Relaxed structures: La3NOS2

Shear strain was applied to La3NOS2 between [100] and [010]. The strain is the decrease of the right angle between them, in hundredths of a radian. Indices refer to the conventional cell of the ordered crystal (C2/m). Only the atoms relaxed in the strained cells.

La3NOS2 (C2/m), +0.75% shear strain between [100] and [010], relaxed in r2SCAN:
{"group": "P-1", "cell": {"a": 4.091, "b": 8.183, "c": 10.068, "alpha": 97.52, "beta": 90.06, "gamma": 104.04}, "sites": [["La", "2i", 0.0447, 0.0892, 0.2697], ["La", "2i", 0.2013, 0.4029, 0.6706], ["La", "2i", 0.3862, 0.7708, 0.048], ["N", "2i", 0.1006, 0.2026, 0.8105], ["O", "2i", 0.4666, 0.9327, 0.8565], ["S", "2i", 0.2113, 0.4215, 0.1553], ["S", "2i", 0.3677, 0.7379, 0.5236]]}

La3NOS2 (C2/m), +0.75% shear strain between [100] and [010], relaxed in PBEsol:
{"group": "P-1", "cell": {"a": 4.043, "b": 8.074, "c": 9.943, "alpha": 97.42, "beta": 90.06, "gamma": 104.07}, "sites": [["La", "2i", 0.0445, 0.0887, 0.2707], ["La", "2i", 0.2028, 0.4055, 0.6698], ["La", "2i", 0.3854, 0.769, 0.0471], ["N", "2i", 0.1015, 0.2047, 0.8119], ["O", "2i", 0.4667, 0.933, 0.8554], ["S", "2i", 0.2109, 0.421, 0.1554], ["S", "2i", 0.3676, 0.738, 0.5236]]}

La3NOS2 (C2/m), +1.5% shear strain between [100] and [010], relaxed in r2SCAN:
{"group": "P-1", "cell": {"a": 4.091, "b": 8.169, "c": 10.068, "alpha": 97.52, "beta": 90.11, "gamma": 103.64}, "sites": [["La", "2i", 0.045, 0.0892, 0.2697], ["La", "2i", 0.2013, 0.4028, 0.6706], ["La", "2i", 0.3872, 0.7708, 0.048], ["N", "2i", 0.0997, 0.2026, 0.8105], ["O", "2i", 0.4668, 0.9326, 0.8566], ["S", "2i", 0.2117, 0.4215, 0.1553], ["S", "2i", 0.3661, 0.7379, 0.5236]]}

La3NOS2 (C2/m), +1.5% shear strain between [100] and [010], relaxed in PBEsol:
{"group": "P-1", "cell": {"a": 4.043, "b": 8.059, "c": 9.943, "alpha": 97.42, "beta": 90.11, "gamma": 103.67}, "sites": [["La", "2i", 0.0448, 0.0887, 0.2707], ["La", "2i", 0.2028, 0.4055, 0.6698], ["La", "2i", 0.3862, 0.769, 0.0471], ["N", "2i", 0.1007, 0.2046, 0.8119], ["O", "2i", 0.4668, 0.933, 0.8555], ["S", "2i", 0.2114, 0.421, 0.1554], ["S", "2i", 0.3662, 0.738, 0.5236]]}

La3NOS2 (C2/m), +2.25% shear strain between [100] and [010], relaxed in r2SCAN:
{"group": "P-1", "cell": {"a": 4.091, "b": 8.154, "c": 10.068, "alpha": 97.52, "beta": 90.17, "gamma": 103.23}, "sites": [["La", "2i", 0.0451, 0.0892, 0.2696], ["La", "2i", 0.2012, 0.4028, 0.6706], ["La", "2i", 0.3882, 0.7708, 0.048], ["N", "2i", 0.0988, 0.2025, 0.8105], ["O", "2i", 0.467, 0.9326, 0.8566], ["S", "2i", 0.2122, 0.4216, 0.1553], ["S", "2i", 0.3646, 0.7379, 0.5236]]}

La3NOS2 (C2/m), +2.25% shear strain between [100] and [010], relaxed in PBEsol:
{"group": "P-1", "cell": {"a": 4.043, "b": 8.045, "c": 9.943, "alpha": 97.42, "beta": 90.17, "gamma": 103.26}, "sites": [["La", "2i", 0.0448, 0.0887, 0.2707], ["La", "2i", 0.2027, 0.4054, 0.6698], ["La", "2i", 0.3872, 0.7691, 0.0471], ["N", "2i", 0.0998, 0.2047, 0.8119], ["O", "2i", 0.4672, 0.933, 0.8555], ["S", "2i", 0.2119, 0.421, 0.1555], ["S", "2i", 0.3648, 0.7381, 0.5235]]}
